Relaxed structures from a DFT study of interstitial H in amorphous In-Zn oxide (In:Zn = 1:2)

They can include metastable forms and reference structures, such as a clean host or a free molecule. Learned potentials proposed many of the starting structures, and made any amorphous part.

A periodic cell (HIn24O84Zn48, charge +1), relaxed in HSE06:
157
Lattice="12.4829 0 0 0 12.4829 0 0 0 12.4829" pbc="T T T"
O 12.285 11.875 0.099
Zn 2.681 0.123 0.225
In 4.893 7.951 0.272
O 8.092 3.744 0.61
O 2.302 4.554 0.618
In 8.369 9.001 0.601
O 11.628 2.958 0.672
O 8.957 6.827 0.714
O 11.45 8.474 0.823
O 7.487 11.153 0.826
Zn 5.585 11.447 0.849
O 9.47 0.918 0.915
Zn 11.468 0.985 0.862
O 2.841 7.78 0.894
O 5.041 2.849 1.146
O 5.76 6.058 1.059
O 2.282 10.82 1.054
O 2.22 1.676 1.248
Zn 9.731 2.977 1.28
Zn 4.204 4.632 1.415
O 11.329 5.719 1.393
In 0.456 4.491 1.576
O 5.105 9.67 1.71
Zn 6.79 3.16 1.99
In 0.541 11.303 2.163
Zn 3.854 1.842 2.348
Zn 12.274 7.724 2.334
In 8.333 12.231 2.386
O 4.691 12.475 2.463
O 12.215 0.657 2.668
In 9.559 6.081 2.655
O 8.418 8.921 2.66
Zn 2.733 7.328 2.764
In 3.531 10.692 2.802
O 1.035 6.323 2.888
O 9.607 3.928 2.991
O 7.421 1.519 3.053
O 3.817 5.716 3.055
Zn 5.844 6.099 3.085
Zn 6.559 9.431 3.085
O 12.376 9.641 3.245
O 9.944 11.374 3.236
Zn 1.358 1.578 3.307
O 0.356 3.481 3.418
O 6.188 4.239 3.508
O 1.999 11.884 3.629
In 10.194 9.413 3.72
O 10.864 7.374 3.773
Zn 5.878 0.522 3.936
O 2.995 2.73 3.927
O 2.908 8.949 3.884
O 6.901 11.263 3.886
O 5.736 7.854 3.971
Zn 11.009 0.173 4.12
Zn 8.645 2.566 4.116
H 0.959 3.722 4.134
Zn 11.074 3.568 4.216
O 8.379 6.204 4.348
Zn 0.095 6.061 4.549
Zn 1.131 9.227 4.74
O 10.383 1.882 4.827
In 3.128 4.872 4.764
Zn 7.105 7.33 5.244
Zn 4.276 8.37 5.245
O 1.033 1.581 5.533
O 5.338 1.575 5.454
In 6.019 3.646 5.463
O 10.984 5.011 5.527
Zn 1.322 12.081 5.466
O 0.448 7.65 5.714
Zn 7.227 10.843 5.697
O 1.317 5.013 5.791
O 11.728 12.067 5.822
O 8.003 3.124 5.856
Zn 10.994 7.546 5.899
O 10.276 9.429 5.855
In 3.071 1.915 5.974
In 8.844 5.175 6.136
O 3.661 6.672 6.111
O 7.17 9.021 6.241
O 4.069 3.831 6.295
O 6.654 5.624 6.322
O 1.168 10.319 6.349
O 3.287 12.359 6.505
In 11.6 1.508 6.574
O 4.46 9.667 6.665
Zn 5.167 0.19 6.926
Zn 8.078 1.433 6.915
Zn 11.679 10.479 6.879
Zn 12.195 4.729 7.041
O 7.096 12.213 7.004
In 1.76 6.816 7.123
O 9.635 6.976 7.139
Zn 8.878 8.786 7.11
Zn 5.17 6.219 7.379
In 2.821 10.484 7.561
O 9.861 1.285 7.684
O 11.959 3.087 7.917
Zn 5.971 9.429 7.896
O 2.596 2.34 8.178
Zn 3.36 4.117 8.178
O 8.939 4.663 8.212
O 12.312 6.305 8.309
O 2.066 8.474 8.517
Zn 9.423 2.921 8.728
O 5.273 4.576 8.714
O 11.54 10.029 8.744
O 5.095 0.941 8.77
O 7.532 2.064 8.754
O 2.547 5.735 8.801
O 5.45 7.629 8.754
O 8.19 9.106 8.863
Zn 5.756 2.714 9.038
In 9.982 6.31 9.141
O 12.209 0.446 9.228
In 0.821 2.213 9.246
Zn 7.225 4.985 9.162
In 6.978 0 9.373
O 5.882 10.711 9.366
O 2.713 11.417 9.408
Zn 10.319 0.65 9.505
Zn 3.377 0.971 9.572
In 0.187 8.385 9.587
In 3.578 7.519 9.691
Zn 0.652 5.389 9.894
In 9.752 9.916 9.865
Zn 7.024 8.039 10.006
O 8.95 11.906 10.014
O 8.069 6.39 10.234
O 10.68 7.97 10.291
Zn 4.352 10.839 10.497
In 0.829 11.713 10.46
O 9.87 2.367 10.566
O 0.776 3.63 10.725
O 10.9 5.274 10.727
Zn 4.763 4.569 10.787
O 1.907 0.996 10.936
O 4.018 2.784 10.886
O 6.707 4.133 10.901
O 0.808 6.91 11.128
O 0.67 9.773 11.128
O 3.818 9.063 11.159
Zn 11.289 3.487 11.299
O 4.082 6.274 11.302
O 6.996 0.985 11.379
Zn 8.024 2.646 11.359
O 6.783 8.27 11.934
O 9.632 10.185 11.939
Zn 5.245 1.67 11.971
Zn 2.273 2.819 11.988
O 4.458 12.228 11.959
Zn 8.587 12.219 11.977
In 11.025 6.827 12.114
In 7.472 5.672 12.235
Zn 2.286 6.289 12.204
Zn 2.182 9.297 12.286
Zn 11.53 10.098 12.38

A periodic cell (HIn24O84Zn48, charge -1), relaxed in r2SCAN:
157
Lattice="12.4829 0 0 0 12.4829 0 0 0 12.4829" pbc="T T T"
O 12.27 11.871 0.116
Zn 2.686 0.079 0.174
In 4.989 7.979 0.292
O 8.088 3.667 0.595
O 2.327 4.52 0.608
O 11.634 2.995 0.652
In 8.496 9.071 0.674
O 8.832 6.685 0.809
Zn 5.624 11.454 0.834
O 9.495 0.945 0.909
Zn 11.497 1.012 0.854
H 0.737 8.435 0.902
O 7.523 11.173 0.857
O 3.073 7.645 1.02
O 10.734 8.642 1.004
O 2.324 10.81 1.023
O 5.075 2.823 1.124
O 5.749 6.016 1.106
O 2.224 1.645 1.169
Zn 9.741 2.969 1.28
Zn 4.234 4.612 1.383
O 11.43 5.903 1.391
In 0.46 4.525 1.587
O 5.157 9.699 1.72
Zn 6.806 3.124 2
In 0.573 11.314 2.142
Zn 3.878 1.713 2.228
Zn 12.325 7.779 2.169
In 8.339 12.278 2.41
O 4.773 12.447 2.473
O 12.247 0.698 2.665
In 9.585 6.082 2.721
O 8.371 8.889 2.743
In 3.557 10.666 2.793
Zn 2.823 7.252 2.886
O 9.758 3.951 2.983
O 1.092 6.339 2.959
O 7.458 1.557 3.121
O 3.784 5.517 3.122
Zn 5.757 6.065 3.136
Zn 6.555 9.444 3.113
O 12.373 9.663 3.238
O 9.988 11.387 3.167
Zn 1.302 1.687 3.316
O 0.631 3.626 3.436
O 6.344 4.262 3.5
In 10.223 9.398 3.638
O 2.017 11.824 3.633
O 10.945 7.362 3.765
O 3.081 2.412 3.864
O 2.951 8.938 3.929
O 6.915 11.285 3.928
Zn 5.888 0.555 3.991
O 5.706 7.847 3.963
Zn 11.006 0.192 4.094
Zn 8.718 2.678 4.129
Zn 11.334 3.572 4.163
In 2.55 4.425 4.377
O 8.435 6.236 4.42
Zn 0.054 6.107 4.557
Zn 1.143 9.243 4.703
O 10.464 1.949 4.771
Zn 7.079 7.3 5.229
Zn 4.358 8.517 5.314
In 5.936 3.729 5.444
Zn 1.327 12.1 5.442
O 10.995 4.967 5.544
O 1.056 1.613 5.569
O 5.377 1.571 5.551
O 0.431 7.717 5.735
Zn 7.192 10.782 5.724
O 10.235 9.45 5.807
O 11.726 12.09 5.791
O 7.961 3.138 5.854
O 1.304 5.131 5.912
Zn 10.993 7.589 5.898
In 3.136 1.863 6.007
O 3.903 3.903 6.058
In 8.875 5.156 6.162
O 3.8 6.975 6.318
O 7.138 8.96 6.265
O 1.171 10.338 6.324
O 6.663 5.639 6.362
O 3.245 12.332 6.512
In 11.62 1.552 6.556
O 4.617 9.944 6.662
Zn 11.677 10.474 6.805
Zn 8.026 1.434 6.877
Zn 5.15 12.472 6.898
In 1.86 6.894 7.048
O 7.112 12.174 7.024
Zn 12.21 4.791 7.083
Zn 8.873 8.781 7.09
O 9.667 6.99 7.157
Zn 5.231 6.339 7.445
O 9.846 1.306 7.616
In 2.815 10.468 7.577
Zn 3.349 4.201 7.934
O 11.934 3.132 7.953
Zn 5.995 9.424 7.986
O 2.654 2.378 8.163
O 8.962 4.674 8.248
O 12.267 6.353 8.407
O 2.089 8.553 8.469
O 5.281 4.535 8.619
O 11.505 9.973 8.649
O 5.086 0.9 8.706
O 7.534 2.071 8.736
Zn 9.441 2.917 8.688
O 2.552 5.72 8.73
Zn 5.732 2.685 8.819
O 5.426 7.684 8.883
O 8.17 9.079 8.853
O 12.227 0.445 9.168
In 0.857 2.233 9.218
Zn 7.234 4.976 9.169
In 10.054 6.316 9.158
Zn 10.347 0.663 9.44
O 2.72 11.419 9.44
In 6.964 12.478 9.369
O 5.886 10.692 9.47
Zn 3.407 0.988 9.596
In 0.196 8.388 9.55
In 3.451 7.5 9.788
In 9.744 9.955 9.815
Zn 0.812 5.428 9.886
O 8.957 11.955 9.903
Zn 7.036 8.026 10.068
O 8.095 6.37 10.276
O 10.685 8.011 10.377
O 9.905 2.387 10.536
In 0.813 11.703 10.472
Zn 4.314 10.781 10.553
O 0.801 3.667 10.71
Zn 4.733 4.491 10.678
O 10.955 5.343 10.819
O 1.88 1.009 10.906
O 4.008 2.717 10.877
O 6.698 4.087 10.87
O 1.359 7.046 10.872
O 0.55 9.771 11.137
Zn 8.049 2.625 11.313
Zn 11.318 3.521 11.272
O 4.218 6.209 11.284
O 3.74 9.058 11.267
O 7.037 0.958 11.381
Zn 5.291 1.669 11.944
O 9.598 10.363 11.852
Zn 2.27 2.806 11.981
O 6.881 8.333 11.986
O 4.489 12.239 11.954
Zn 8.64 12.213 11.955
In 10.688 6.879 12.203
In 7.386 5.585 12.258
Zn 2.444 6.26 12.277
Zn 2.047 9.113 12.44
Zn 11.471 10.066 12.414

A periodic cell (HIn24O84Zn48, charge -1), relaxed in HSE06:
157
Lattice="12.4829 0 0 0 12.4829 0 0 0 12.4829" pbc="T T T"
O 12.282 11.851 0.141
Zn 2.697 0.079 0.164
In 4.991 7.981 0.277
O 8.081 3.653 0.602
O 2.302 4.533 0.596
O 11.636 2.995 0.655
In 8.501 9.08 0.672
O 8.814 6.661 0.827
Zn 5.624 11.447 0.85
O 9.506 0.934 0.925
Zn 11.508 1.004 0.869
H 0.716 8.489 0.875
O 7.53 11.184 0.871
O 3.084 7.657 1.004
O 10.712 8.62 0.974
O 2.336 10.818 1.026
O 2.227 1.646 1.143
O 5.065 2.814 1.133
O 5.739 6.009 1.087
Zn 9.744 2.967 1.287
Zn 4.214 4.601 1.38
O 11.412 5.893 1.382
In 0.45 4.541 1.584
O 5.154 9.692 1.722
Zn 6.791 3.119 2.013
Zn 12.298 7.795 2.147
In 0.594 11.313 2.142
Zn 3.851 1.701 2.227
In 8.342 12.278 2.416
O 4.757 12.439 2.481
O 12.261 0.681 2.68
In 9.585 6.086 2.731
O 8.385 8.911 2.73
In 3.557 10.652 2.786
O 1.07 6.371 2.916
Zn 2.809 7.254 2.86
O 9.748 3.958 2.985
O 7.47 1.551 3.126
O 3.758 5.511 3.114
Zn 5.734 6.063 3.12
Zn 6.56 9.439 3.107
O 12.349 9.683 3.228
O 9.937 11.4 3.259
Zn 1.263 1.72 3.365
O 0.622 3.664 3.435
O 6.323 4.263 3.51
O 2.019 11.771 3.645
In 10.216 9.408 3.655
O 10.931 7.375 3.759
O 3.065 2.417 3.865
O 2.949 8.932 3.916
O 6.902 11.278 3.93
Zn 5.893 0.546 3.985
O 5.718 7.838 3.964
Zn 11.024 0.189 4.114
Zn 8.725 2.676 4.138
Zn 11.32 3.601 4.169
In 2.565 4.418 4.386
O 8.448 6.235 4.433
Zn 0.084 6.131 4.539
Zn 1.137 9.251 4.689
O 10.482 1.959 4.774
Zn 7.083 7.299 5.233
Zn 4.347 8.502 5.302
In 5.943 3.73 5.448
Zn 1.337 12.096 5.448
O 5.372 1.577 5.54
O 10.992 4.995 5.545
O 1.066 1.61 5.555
O 0.432 7.718 5.736
Zn 7.209 10.787 5.723
O 10.238 9.44 5.812
O 11.739 12.104 5.822
O 7.962 3.147 5.856
O 1.318 5.148 5.887
Zn 10.98 7.572 5.883
In 3.141 1.857 5.997
O 3.91 3.886 6.052
In 8.87 5.164 6.174
O 3.795 6.964 6.313
O 7.149 8.967 6.273
O 1.176 10.334 6.324
O 6.661 5.633 6.366
In 11.623 1.563 6.549
O 3.256 12.341 6.524
O 4.593 9.917 6.662
Zn 11.68 10.464 6.806
Zn 5.161 0.032 6.919
Zn 8.033 1.44 6.889
In 1.866 6.9 7.038
O 7.117 12.181 7.019
Zn 12.217 4.805 7.067
Zn 8.876 8.767 7.107
O 9.668 6.981 7.171
Zn 5.222 6.335 7.446
O 9.859 1.339 7.62
In 2.815 10.462 7.567
O 11.992 3.123 7.913
Zn 3.36 4.185 7.933
Zn 5.979 9.414 7.976
O 2.654 2.364 8.156
O 8.958 4.687 8.253
O 12.259 6.342 8.412
O 2.083 8.543 8.463
O 5.283 4.529 8.625
O 11.492 9.948 8.648
O 5.103 0.896 8.733
O 7.536 2.061 8.744
Zn 9.411 2.926 8.705
O 2.559 5.72 8.706
Zn 5.741 2.681 8.911
O 5.423 7.68 8.887
O 8.193 9.068 8.876
O 12.23 0.45 9.196
In 0.863 2.224 9.209
Zn 7.234 4.993 9.18
In 10.053 6.319 9.167
Zn 10.344 0.673 9.432
O 5.898 10.697 9.45
O 2.72 11.406 9.423
In 6.979 12.468 9.37
In 0.194 8.382 9.549
Zn 3.401 0.97 9.57
In 3.446 7.507 9.78
In 9.753 9.949 9.824
Zn 0.835 5.428 9.864
O 8.966 11.947 9.9
Zn 7.04 8.03 10.082
O 8.089 6.369 10.307
O 10.694 7.999 10.383
O 9.908 2.389 10.536
Zn 4.33 10.782 10.539
In 0.825 11.705 10.463
O 0.797 3.66 10.683
Zn 4.737 4.511 10.676
O 10.916 5.339 10.828
O 1.366 7.047 10.85
O 1.889 0.999 10.888
O 4.022 2.729 10.868
O 6.701 4.08 10.869
O 0.554 9.786 11.107
Zn 8.054 2.613 11.325
Zn 11.325 3.526 11.274
O 4.209 6.224 11.271
O 3.751 9.057 11.252
O 7.04 0.952 11.374
O 9.601 10.359 11.85
Zn 5.285 1.661 11.945
Zn 2.272 2.807 11.968
O 6.88 8.362 12.002
O 4.5 12.231 11.952
Zn 8.642 12.207 11.96
In 10.65 6.861 12.204
In 7.388 5.559 12.272
Zn 2.444 6.277 12.271
Zn 2.062 9.135 12.427
Zn 11.484 10.045 12.401

A periodic cell (HIn24O84Zn48, charge -1), relaxed in r2SCAN:
157
Lattice="12.4829 0 0 0 12.4829 0 0 0 12.4829" pbc="T T T"
In 4.877 7.965 0.3
O 12.239 11.917 0.252
O 8.068 3.789 0.64
In 8.313 9.091 0.643
O 11.569 2.999 0.68
O 11.643 8.466 0.74
O 2.278 4.62 0.807
O 8.897 6.888 0.784
O 7.48 11.179 0.828
Zn 5.565 11.433 0.817
Zn 11.477 1.056 0.91
O 2.257 1.734 0.885
O 9.463 0.946 0.971
O 2.832 7.798 0.973
O 2.27 10.849 1.033
O 5.035 2.827 1.108
O 5.725 6.081 1.176
Zn 9.688 3.001 1.31
Zn 4.236 4.622 1.462
O 11.294 5.783 1.454
In 0.382 4.489 1.635
O 5.129 9.675 1.713
Zn 6.767 3.158 1.995
Zn 3.729 1.714 2.145
In 0.543 11.394 2.194
Zn 12.284 7.767 2.359
In 8.299 12.267 2.419
O 4.709 12.473 2.423
In 9.548 6.076 2.717
O 8.422 8.996 2.709
O 12.23 0.792 2.753
Zn 2.778 7.294 2.85
In 3.521 10.691 2.773
O 9.696 3.928 3.044
O 1.031 6.422 2.971
O 7.418 1.566 3.105
Zn 6.551 9.454 3.104
O 3.757 5.61 3.161
Zn 5.766 6.087 3.189
O 12.344 9.695 3.25
O 9.912 11.45 3.33
O 0.571 3.724 3.543
O 6.218 4.243 3.502
Zn 1.171 1.767 3.59
O 1.996 11.829 3.658
O 3.018 2.421 3.833
O 10.832 7.433 3.791
In 10.203 9.476 3.773
Zn 5.82 0.587 3.923
O 2.942 8.962 3.92
O 6.855 11.293 3.885
O 5.749 7.88 3.972
Zn 10.988 0.254 4.175
Zn 8.688 2.621 4.157
Zn 11.255 3.595 4.239
In 2.591 4.441 4.409
O 8.365 6.196 4.388
Zn 0.089 6.036 4.593
Zn 1.127 9.234 4.699
O 10.442 1.976 4.894
Zn 7.093 7.319 5.27
Zn 4.371 8.513 5.267
O 5.355 1.553 5.518
In 5.928 3.72 5.468
Zn 1.335 12.093 5.478
O 1.056 1.627 5.64
O 10.984 5.046 5.573
O 0.423 7.695 5.717
Zn 7.247 10.796 5.663
O 11.749 12.093 5.838
O 7.936 3.142 5.867
O 1.326 5.123 5.94
Zn 10.985 7.526 5.893
O 10.309 9.457 5.918
In 3.162 1.849 6.029
O 3.906 3.898 6.064
In 8.836 5.158 6.176
O 6.643 5.653 6.346
O 3.802 7.015 6.313
O 7.219 8.987 6.263
O 1.171 10.298 6.331
O 3.228 12.29 6.409
O 4.718 9.99 6.57
In 11.615 1.517 6.693
Zn 5.179 12.383 6.79
Zn 7.991 1.444 6.891
Zn 11.72 10.487 6.881
In 1.861 6.9 7.044
O 7.187 12.146 6.986
Zn 12.205 4.808 7.112
Zn 8.919 8.801 7.145
O 9.641 6.98 7.155
Zn 5.206 6.309 7.45
In 2.891 10.394 7.464
O 9.788 1.344 7.681
Zn 6.038 9.441 7.935
O 11.972 3.161 7.973
Zn 3.385 4.186 7.976
O 2.691 2.367 8.153
O 8.896 4.685 8.263
O 12.278 6.353 8.43
O 2.113 8.541 8.466
O 5.117 0.692 8.565
O 5.278 4.536 8.629
O 2.571 5.741 8.71
O 7.46 2.055 8.759
Zn 9.303 2.93 8.754
O 5.436 7.719 8.826
O 11.699 10.164 8.811
O 12.184 0.52 8.944
O 8.275 9.114 8.898
Zn 5.632 2.571 8.995
In 0.899 2.251 9.235
Zn 7.156 5.01 9.2
In 10.007 6.32 9.169
O 2.808 11.33 9.3
In 7.004 12.449 9.356
Zn 10.332 0.72 9.488
Zn 3.467 0.901 9.529
O 6.029 10.596 9.517
In 0.246 8.345 9.591
In 3.495 7.494 9.778
Zn 0.875 5.386 9.868
In 9.828 9.953 9.908
Zn 7.013 8.104 10.031
In 0.808 11.581 10
O 9.026 11.926 10.023
O 8.062 6.439 10.237
O 10.733 8.018 10.317
Zn 4.391 10.788 10.482
O 4.427 2.411 10.569
O 9.807 2.387 10.587
O 1.823 0.873 10.707
O 0.655 3.651 10.736
Zn 4.647 4.441 10.734
O 10.832 5.335 10.844
H 2.95 4.254 10.92
O 1.338 7.01 10.89
O 6.64 4.221 10.96
O 0.676 9.836 11.107
O 3.792 9.089 11.211
Zn 11.228 3.517 11.285
O 7.08 0.946 11.403
Zn 7.931 2.711 11.376
O 4.267 6.32 11.354
Zn 2.304 3.034 11.931
O 4.426 12.168 11.934
Zn 5.303 1.542 12.022
O 6.795 8.246 11.974
O 9.668 10.21 11.999
Zn 8.647 12.263 11.996
In 10.812 6.875 12.201
In 7.37 5.758 12.257
Zn 2.441 6.244 12.283
Zn 2.138 9.288 12.309
Zn 11.591 10.155 12.4
Zn 2.52 0.072 12.465

A periodic cell (HIn24O84Zn48, charge -1), relaxed in HSE06:
157
Lattice="12.4829 0 0 0 12.4829 0 0 0 12.4829" pbc="T T T"
In 4.88 7.971 0.272
O 12.194 11.884 0.335
O 8.067 3.789 0.646
In 8.29 9.101 0.642
O 11.577 3.003 0.695
O 11.8 8.403 0.656
O 2.267 1.722 0.848
O 2.249 4.63 0.811
O 8.885 6.895 0.798
O 7.486 11.198 0.833
Zn 5.558 11.433 0.822
O 2.859 7.789 0.946
O 9.456 0.947 1
Zn 11.471 1.055 0.951
O 2.263 10.844 1.026
O 5.027 2.824 1.124
O 5.724 6.079 1.155
Zn 9.695 3.018 1.32
Zn 4.221 4.612 1.461
O 11.252 5.766 1.462
In 0.367 4.524 1.651
O 5.127 9.672 1.706
Zn 6.759 3.156 2.004
Zn 3.701 1.702 2.139
In 0.556 11.4 2.209
Zn 12.245 7.792 2.369
In 8.287 12.266 2.433
O 4.685 12.463 2.424
In 9.539 6.078 2.732
O 8.424 9.036 2.694
In 3.513 10.671 2.749
O 12.236 0.786 2.789
Zn 2.757 7.282 2.812
O 1.006 6.436 2.945
O 7.418 1.564 3.114
O 9.675 3.934 3.059
Zn 6.543 9.458 3.104
O 3.739 5.601 3.154
Zn 5.746 6.09 3.165
O 12.302 9.717 3.247
O 6.222 4.257 3.511
O 9.828 11.475 3.454
Zn 1.129 1.815 3.628
O 0.55 3.763 3.555
O 2 11.769 3.669
O 2.994 2.431 3.83
O 10.802 7.464 3.767
In 10.179 9.498 3.797
Zn 5.809 0.581 3.916
O 2.93 8.946 3.89
O 6.826 11.292 3.888
O 5.763 7.871 3.97
Zn 10.99 0.258 4.2
Zn 8.685 2.618 4.173
Zn 11.229 3.618 4.257
In 2.615 4.439 4.423
O 8.392 6.206 4.417
Zn 0.131 6.026 4.592
Zn 1.117 9.235 4.683
O 10.448 1.988 4.917
Zn 4.351 8.483 5.237
Zn 7.095 7.321 5.276
O 5.35 1.571 5.505
In 5.937 3.727 5.465
Zn 1.343 12.091 5.478
O 10.987 5.081 5.578
O 1.064 1.616 5.652
O 0.422 7.683 5.709
Zn 7.248 10.808 5.663
O 7.933 3.155 5.878
O 1.348 5.12 5.936
Zn 10.968 7.499 5.864
O 10.314 9.436 5.925
O 11.758 12.097 5.861
In 3.16 1.845 6.017
O 3.92 3.881 6.058
In 8.83 5.167 6.198
O 3.79 6.989 6.289
O 7.239 8.999 6.264
O 1.179 10.294 6.321
O 6.643 5.652 6.351
O 3.257 12.298 6.407
O 4.701 9.942 6.545
In 11.612 1.508 6.703
Zn 5.192 12.45 6.817
Zn 7.999 1.455 6.912
Zn 11.724 10.469 6.873
In 1.864 6.902 7.035
O 7.181 12.161 6.984
Zn 12.212 4.81 7.109
O 9.651 6.968 7.179
Zn 8.924 8.783 7.163
Zn 5.19 6.307 7.444
In 2.905 10.385 7.427
O 9.793 1.35 7.695
O 12.002 3.147 7.947
Zn 6.024 9.436 7.914
Zn 3.395 4.168 7.971
O 2.682 2.357 8.144
O 8.904 4.688 8.275
O 12.29 6.333 8.442
O 2.107 8.535 8.447
O 5.135 0.708 8.605
O 5.286 4.529 8.631
O 2.601 5.747 8.678
O 7.471 2.047 8.781
Zn 9.308 2.932 8.77
O 5.434 7.719 8.818
O 11.695 10.15 8.811
O 12.181 0.51 8.93
O 8.303 9.107 8.921
Zn 5.65 2.576 9.055
In 0.896 2.229 9.224
Zn 7.163 5.016 9.211
In 10.012 6.316 9.188
O 2.821 11.314 9.251
In 7.016 12.446 9.369
Zn 10.329 0.712 9.492
Zn 3.461 0.913 9.521
O 6.037 10.608 9.484
In 0.255 8.333 9.595
Zn 0.935 5.379 9.847
In 3.491 7.512 9.766
In 9.841 9.938 9.928
In 0.829 11.551 9.911
Zn 7.015 8.103 10.03
O 9.034 11.913 10.06
O 8.06 6.437 10.262
O 10.753 8.002 10.314
Zn 4.399 10.789 10.457
O 4.384 2.439 10.588
O 9.826 2.384 10.594
O 1.806 0.824 10.67
O 0.661 3.637 10.702
Zn 4.65 4.476 10.713
O 1.393 7.019 10.848
H 2.925 4.338 10.931
O 10.798 5.337 10.872
O 6.649 4.215 10.961
O 0.689 9.859 11.072
O 3.794 9.098 11.194
Zn 11.246 3.527 11.297
O 4.293 6.352 11.329
O 7.068 0.959 11.401
Zn 7.944 2.711 11.382
Zn 2.3 3.052 11.926
O 4.435 12.164 11.92
Zn 5.28 1.55 12.015
O 6.789 8.281 11.973
O 9.687 10.143 12.011
Zn 8.634 12.29 12.013
In 10.793 6.874 12.215
In 7.378 5.743 12.264
Zn 2.469 6.235 12.256
Zn 2.135 9.282 12.294
Zn 2.518 0.058 12.433
Zn 11.614 10.124 12.393

A periodic cell (HIn24O84Zn48, charge -1), relaxed in r2SCAN:
157
Lattice="12.4829 0 0 0 12.4829 0 0 0 12.4829" pbc="T T T"
Zn 2.618 0.056 0.158
In 4.809 7.916 0.255
O 8.135 3.844 0.623
O 2.231 4.529 0.626
O 12.102 8.545 0.63
Zn 11.478 0.93 0.678
O 11.649 2.959 0.662
In 7.906 9.127 0.734
O 1.824 10.876 0.664
O 8.851 6.923 0.841
O 7.5 11.327 0.781
O 9.493 1.022 0.972
O 2.789 7.731 0.985
O 5.109 2.848 1.141
O 5.645 6.011 1.14
Zn 5.489 11.399 1.062
O 2.335 1.673 1.158
Zn 9.751 3.002 1.292
Zn 4.188 4.578 1.325
O 11.281 5.91 1.367
O 5.656 9.475 1.461
In 0.331 4.549 1.588
Zn 6.846 3.22 1.991
Zn 3.982 1.73 2.281
Zn 12.243 7.724 2.342
In 0.717 11.11 2.331
O 12.344 0.542 2.445
In 8.39 12.265 2.416
O 4.906 0.067 2.639
In 9.522 6.063 2.695
Zn 2.692 7.005 2.76
O 8.278 9.02 2.8
Zn 1.342 1.705 2.928
O 9.811 3.95 3.012
O 0.922 6.255 2.969
O 10.137 11.38 2.982
O 7.573 1.639 3.067
O 3.692 5.391 3.104
Zn 5.675 6.04 3.146
Zn 6.397 9.507 3.301
O 0.632 3.527 3.39
H 2.979 9.232 3.387
O 12.334 9.564 3.366
O 6.282 4.255 3.532
In 10.095 9.469 3.73
O 10.803 7.42 3.772
O 2.046 11.712 3.796
Zn 11.046 0.27 3.937
O 2.999 2.26 3.914
O 5.645 7.786 4.009
O 2.695 8.557 4.021
O 7.129 11.409 4.008
Zn 6.144 0.726 4.058
Zn 8.784 2.69 4.157
Zn 11.375 3.539 4.212
In 4.049 11.239 4.258
In 2.516 4.293 4.409
O 8.388 6.191 4.413
Zn 0.001 6.05 4.63
O 10.518 1.915 4.809
Zn 0.984 9.209 4.906
Zn 7.088 7.308 5.236
Zn 4.335 8.377 5.367
Zn 1.112 12.128 5.441
In 5.948 3.76 5.495
O 10.976 4.97 5.53
O 5.48 1.634 5.621
O 11.584 12.025 5.66
O 0.332 7.638 5.818
Zn 7.359 10.801 5.787
O 1.019 1.52 5.922
O 7.999 3.132 5.866
O 1.256 5.037 5.909
Zn 10.878 7.576 5.871
O 10.12 9.458 5.853
In 3.107 1.803 6.061
O 3.877 3.836 6.067
In 8.861 5.141 6.176
O 3.743 6.805 6.293
O 7.113 8.976 6.277
O 3.506 12.219 6.261
O 6.668 5.635 6.408
O 1.089 10.411 6.419
In 11.532 1.393 6.7
O 4.503 9.734 6.752
Zn 11.507 10.543 6.849
Zn 8.047 1.477 6.949
Zn 5.287 0.113 6.976
Zn 12.152 4.726 7.089
In 1.82 6.786 7.073
O 7.187 12.168 7.117
O 9.611 6.963 7.173
Zn 8.816 8.743 7.193
Zn 5.202 6.315 7.462
In 2.789 10.453 7.604
O 9.794 1.125 7.774
O 11.763 3.129 8.007
Zn 3.369 4.189 7.95
Zn 5.963 9.462 8.037
O 2.687 2.357 8.188
O 9.013 4.587 8.24
O 12.265 6.296 8.364
O 2.041 8.515 8.4
O 5.282 4.526 8.641
Zn 9.583 2.852 8.724
O 11.325 10.039 8.651
O 5.096 0.914 8.765
O 7.548 2.098 8.796
O 2.528 5.674 8.769
O 12.239 0.496 8.926
Zn 5.74 2.69 8.891
O 5.367 7.662 8.868
O 8.079 9.156 8.899
In 0.84 2.284 9.158
Zn 7.284 4.92 9.157
In 10.1 6.22 9.158
In 7.012 0.011 9.437
In 0.135 8.435 9.408
O 2.741 11.496 9.39
O 5.859 10.753 9.502
Zn 3.405 1.033 9.649
Zn 10.426 0.575 9.699
In 3.394 7.5 9.774
Zn 0.717 5.471 9.944
Zn 7.02 7.901 9.957
In 9.666 9.865 9.997
O 8.183 6.339 10.189
O 10.709 7.963 10.222
O 8.965 11.886 10.21
In 0.763 11.769 10.326
O 9.903 2.395 10.619
Zn 4.297 10.811 10.602
O 0.787 3.67 10.687
Zn 4.727 4.52 10.705
O 1.338 7.13 10.835
O 1.83 1.044 10.895
O 3.999 2.735 10.908
O 6.68 4.224 10.924
O 11.066 5.427 10.892
O 0.546 9.826 10.906
O 3.683 9.068 11.231
Zn 8.02 2.79 11.33
Zn 11.307 3.581 11.314
O 4.098 6.204 11.319
O 6.994 1.121 11.373
O 11.644 12.075 11.791
O 6.735 7.96 11.861
Zn 8.533 0.013 12.04
Zn 5.233 1.648 12.009
Zn 2.227 2.834 11.952
O 9.628 9.588 12.09
O 4.462 12.216 12.07
Zn 2.306 6.23 12.24
In 10.731 7.134 12.196
Zn 1.838 9.095 12.246
In 7.383 5.786 12.258
Zn 11.516 10.208 12.323
